Relaxed structures: Ca4NiO6

In Ca4NiO6, every O atom was replaced by S or Se. Each began in the structure of Ca4NiO6, and the atoms and the lattice relaxed within its symmetry.

Ca4NiO6 (R-3c), relaxed in r2SCAN (VASP):
{"group": "R-3c", "cell": {"a": 9.114, "c": 11.115}, "sites": [["Ca", "6a", 0, 0, 0.25], ["Ca", "18e", 0, 0.3717, 0.25], ["Ni", "6b", 0, 0, 0], ["O", "36f", 0.0294, 0.1847, 0.4006]]}

Ca4NiO6 (R-3c), relaxed in PBEsol (VASP):
{"group": "R-3c", "cell": {"a": 9.053, "c": 11.049}, "sites": [["Ca", "6a", 0, 0, 0.25], ["Ca", "18e", 0, 0.3721, 0.25], ["Ni", "6b", 0, 0, 0], ["O", "36f", 0.0295, 0.1855, 0.4004]]}

Ca4NiO6 (R-3c), relaxed in SCAN+rVV10 (VASP):
{"group": "R-3c", "cell": {"a": 9.076, "c": 11.073}, "sites": [["Ca", "6a", 0, 0, 0.25], ["Ca", "18e", 0, 0.371, 0.25], ["Ni", "6b", 0, 0, 0], ["O", "36f", 0.029, 0.1846, 0.4006]]}

Ca4NiS6 (R-3c), relaxed in PBEsol (VASP):
{"group": "R-3c", "cell": {"a": 10.757, "c": 13.295}, "sites": [["Ca", "6a", 0, 0, 0.25], ["Ca", "18e", 0, 0.4056, 0.25], ["Ni", "6b", 0, 0, 0], ["S", "36f", 0.0493, 0.1967, 0.3986]]}

Ca4NiS6 (R-3c), relaxed in SCAN+rVV10 (VASP):
{"group": "R-3c", "cell": {"a": 10.872, "c": 13.375}, "sites": [["Ca", "6a", 0, 0, 0.25], ["Ca", "18e", 0, 0.4015, 0.25], ["Ni", "6b", 0, 0, 0], ["S", "36f", 0.0475, 0.1953, 0.3988]]}

Ca4NiSe6 (R-3c), relaxed in PBEsol (VASP):
{"group": "R-3c", "cell": {"a": 11.262, "c": 13.914}, "sites": [["Ca", "6a", 0, 0, 0.25], ["Ca", "18e", 0, 0.4199, 0.25], ["Ni", "6b", 0, 0, 0], ["Se", "36f", 0.0574, 0.2017, 0.3967]]}

Ca4NiSe6 (R-3c), relaxed in SCAN+rVV10 (VASP):
{"group": "R-3c", "cell": {"a": 11.371, "c": 13.987}, "sites": [["Ca", "6a", 0, 0, 0.25], ["Ca", "18e", 0, 0.4141, 0.25], ["Ni", "6b", 0, 0, 0], ["Se", "36f", 0.0544, 0.1995, 0.3974]]}
